Relaxed crystal structures

Li4SrP2 (R-3m), relaxed in HSE06:
{"group": "R-3m", "cell": {"a": 4.267, "c": 23.451}, "sites": [["Li", "6c", 0, 0, 0.1376], ["Li", "6c", 0, 0, 0.4304], ["Sr", "3a", 0, 0, 0], ["P", "6c", 0, 0, 0.2455]]}

CaCu4P2 (R-3m), relaxed in HSE06:
{"group": "R-3m", "cell": {"a": 4.041, "c": 22.345}, "sites": [["Cu", "6c", 0, 0, 0.1433], ["Cu", "6c", 0, 0, 0.4297], ["Ca", "3a", 0, 0, 0], ["P", "6c", 0, 0, 0.2494]]}

K4BeP2 (R-3m), relaxed in HSE06:
{"group": "R-3m", "cell": {"a": 5.572, "c": 25.182}, "sites": [["K", "6c", 0, 0, 0.2084], ["K", "6c", 0, 0, 0.3767], ["Be", "3a", 0, 0, 0], ["P", "6c", 0, 0, 0.0788]]}

Mg4P2Te (R-3m), relaxed in HSE06:
{"group": "R-3m", "cell": {"a": 4.151, "c": 29.88}, "sites": [["Mg", "6c", 0, 0, 0.1352], ["Mg", "6c", 0, 0, 0.3913], ["Te", "3a", 0, 0, 0], ["P", "6c", 0, 0, 0.2246]]}

Li4BeP2 (P-4m2), relaxed in HSE06:
{"group": "P-4m2", "cell": {"a": 3.854, "c": 5.896}, "sites": [["Be", "1a", 0, 0, 0], ["Li", "1c", 0.5, 0.5, 0.5], ["Li", "1d", 0, 0, 0.5], ["Li", "2g", 0, 0.5, 0.7994], ["P", "2g", 0, 0.5, 0.2249]]}

Li4MgP2 (R-3m), relaxed in HSE06:
{"group": "R-3m", "cell": {"a": 4.162, "c": 20.675}, "sites": [["Li", "6c", 0, 0, 0.1344], ["Li", "6c", 0, 0, 0.396], ["Mg", "3a", 0, 0, 0], ["P", "6c", 0, 0, 0.2577]]}

Be4P2Te (I-4m2), relaxed in HSE06:
{"group": "I-4m2", "cell": {"a": 3.676, "c": 16.013}, "sites": [["Te", "2a", 0, 0, 0], ["Be", "4f", 0, 0.5, 0.0924], ["Be", "2c", 0, 0.5, 0.25], ["Be", "2d", 0, 0.5, 0.75], ["P", "4e", 0, 0, 0.3282]]}

Be4P2Te (P3m1), relaxed in HSE06:
{"group": "P3m1", "cell": {"a": 3.696, "c": 9.222}, "sites": [["P", "1a", 0, 0, 0], ["Be", "1b", "1/3", "2/3", 0.1005], ["Be", "1a", 0, 0, 0.2547], ["P", "1b", "1/3", "2/3", 0.3207], ["Be", "1b", "1/3", "2/3", 0.551], ["Te", "1c", "2/3", "1/3", 0.6546], ["Be", "1c", "2/3", "1/3", 0.9129]]}

Mg4P2Te (I-4m2), relaxed in HSE06:
{"group": "I-4m2", "cell": {"a": 4.289, "c": 19.097}, "sites": [["Te", "2a", 0, 0, 0], ["Mg", "4f", 0, 0.5, 0.0901], ["Mg", "2c", 0, 0.5, 0.25], ["Mg", "2d", 0, 0.5, 0.75], ["P", "4e", 0, 0, 0.3259]]}

Mg3P2 (P-4m2), relaxed in HSE06:
{"group": "P-4m2", "cell": {"a": 4.233, "c": 6.125}, "sites": [["Mg", "1a", 0, 0, 0], ["Mg", "1c", 0.5, 0.5, 0.5], ["Mg", "1d", 0, 0, 0.5], ["P", "2g", 0, 0.5, 0.261]]}

Li4MgP2 (R3m), relaxed in HSE06:
{"group": "R3m", "cell": {"a": 4.187, "c": 20.743}, "sites": [["P", "3a", 0, 0, 0], ["P", "3a", 0, 0, 0.5078], ["Mg", "3a", 0, 0, 0.1229], ["Li", "3a", 0, 0, 0.3818], ["Li", "3a", 0, 0, 0.6424], ["Li", "3a", 0, 0, 0.8778], ["Li", "3a", 0, 0, 0.2631]]}

Mg4P2Te (R-3m), relaxed in HSE06:
{"group": "R-3m", "cell": {"a": 4.345, "c": 33.015}, "sites": [["Te", "3a", 0, 0, 0], ["Mg", "6c", 0, 0, 0.2851], ["Mg", "6c", 0, 0, 0.1333], ["P", "6c", 0, 0, 0.2139]]}

Li4MgP2 (Pmm2), relaxed in r2SCAN:
{"group": "Pmm2", "cell": {"a": 4.244, "b": 4.15, "c": 6.113}, "sites": [["Mg", "1a", 0, 0, 0], ["Li", "1d", 0.5, 0.5, 1.0023], ["Li", "1a", 0, 0, 0.5436], ["Li", "1d", 0.5, 0.5, 0.5565], ["P", "1b", 0, 0.5, 0.2696], ["P", "1c", 0.5, 0, 0.7703], ["Li", "1c", 0.5, 0, 0.3051]]}

Li4BeP2 (R3m), relaxed in HSE06:
{"group": "R3m", "cell": {"a": 4.027, "c": 19.256}, "sites": [["P", "3a", 0, 0, 0], ["P", "3a", 0, 0, 0.4976], ["Be", "3a", 0, 0, 0.1133], ["Li", "3a", 0, 0, 0.3771], ["Li", "3a", 0, 0, 0.636], ["Li", "3a", 0, 0, 0.8641], ["Li", "3a", 0, 0, 0.2519]]}

Li4ZnP2 (R3m), relaxed in HSE06:
{"group": "R3m", "cell": {"a": 4.131, "c": 20.008}, "sites": [["P", "3a", 0, 0, 0], ["P", "3a", 0, 0, 0.5056], ["Zn", "3a", 0, 0, 0.1205], ["Li", "3a", 0, 0, 0.3827], ["Li", "3a", 0, 0, 0.6404], ["Li", "3a", 0, 0, 0.8716], ["Li", "3a", 0, 0, 0.2599]]}
